Relaxed structures: In0.0625Ga0.9375As0.6875P0.3125/AlP on GaAs(001)

Each layer is strained to the substrate's lattice, and an alloy is one quasirandom cell.

A superlattice of the two layers (Al24As15Ga22In2P33), relaxed in r2SCAN:
96
Lattice="7.9917 0 0 0 7.9917 0 0 0 32.5227" pbc="T T T"
Ga 0.007 4.005 0.698
Ga 3.986 3.996 0.725
In 0.041 7.979 0.725
Ga 3.947 -0.001 0.763
As 1.987 4.003 2.149
As 6.004 4.006 2.124
P 2.076 7.982 2.21
As 5.914 7.984 2.198
Ga 1.973 1.957 3.529
Ga 6.027 2.012 3.542
Ga 2.012 6.032 3.565
Ga 5.986 5.983 3.581
P 0 1.983 4.884
As 4.002 1.998 4.908
P 4.001 5.999 4.905
P 7.99 6.009 4.886
Ga 0.002 3.998 6.192
Ga 3.994 4.045 6.231
Ga 7.946 7.99 6.241
Ga 4.042 7.948 6.279
As 2.002 4.004 7.614
As 5.988 4.004 7.619
As 1.991 7.985 7.634
P 6 7.985 7.635
Ga 2.013 2.009 9.023
Ga 5.974 1.958 8.996
Ga 2.006 5.984 9.034
Ga 5.984 6.035 9.006
As 7.986 2.068 10.382
As 7.987 5.924 10.385
As 3.995 1.978 10.467
As 3.997 6.013 10.468
Ga 3.95 0 11.936
Ga 4.005 3.995 11.869
Ga 7.982 4.002 11.856
In 0.044 7.987 11.921
As 1.993 4.001 13.276
As 6.001 4.004 13.297
P 2.086 7.984 13.391
As 5.909 7.985 13.385
Ga 1.979 1.977 14.686
Ga 6.027 2.015 14.728
Ga 2.019 6.012 14.72
Ga 5.982 5.978 14.764
P 0.014 5.996 16.05
P 0.016 1.995 16.052
As 3.991 2.015 16.094
P 3.989 5.979 16.088
Al 0.013 4 17.373
Al 3.988 4.04 17.449
Al 3.997 7.949 17.425
Al 0.005 7.988 17.376
P 1.981 4.005 18.734
P 6.016 4.005 18.715
P 1.988 7.983 18.72
P 6.009 7.983 18.715
Al 1.995 1.996 20.034
Al 6 1.998 20.027
Al 6.009 5.994 20.043
Al 1.986 5.997 20.051
P 3.999 1.998 21.345
P 3.999 5.993 21.349
P 0 1.997 21.354
P 0 5.995 21.373
Al 0 0.004 22.675
Al 3.997 0.001 22.668
Al 0 3.992 22.677
Al 3.997 3.995 22.67
P 1.998 0.001 23.987
P 5.994 0.001 23.986
P 1.999 3.994 23.992
P 5.993 3.994 23.991
Al 1.995 1.995 25.308
Al 5.995 1.995 25.305
Al 1.995 5.996 25.306
Al 5.996 5.997 25.304
P 3.997 1.989 26.614
P 7.989 1.996 26.631
P 3.997 6.002 26.614
P 7.989 5.995 26.63
Al 3.996 0.001 27.944
Al 3.998 3.994 27.908
Al 7.986 3.995 27.949
Al 7.989 0 27.956
P 2.02 3.994 29.228
P 5.967 3.994 29.249
P 2.001 0.001 29.269
P 5.987 0.001 29.276
Al 2.015 2.017 30.565
Al 5.97 2.009 30.584
Al 2.019 5.974 30.558
Al 5.966 5.982 30.578
P 0.006 2.089 31.831
P 0.006 5.899 31.811
P 3.982 1.991 31.929
P 3.982 6 31.926
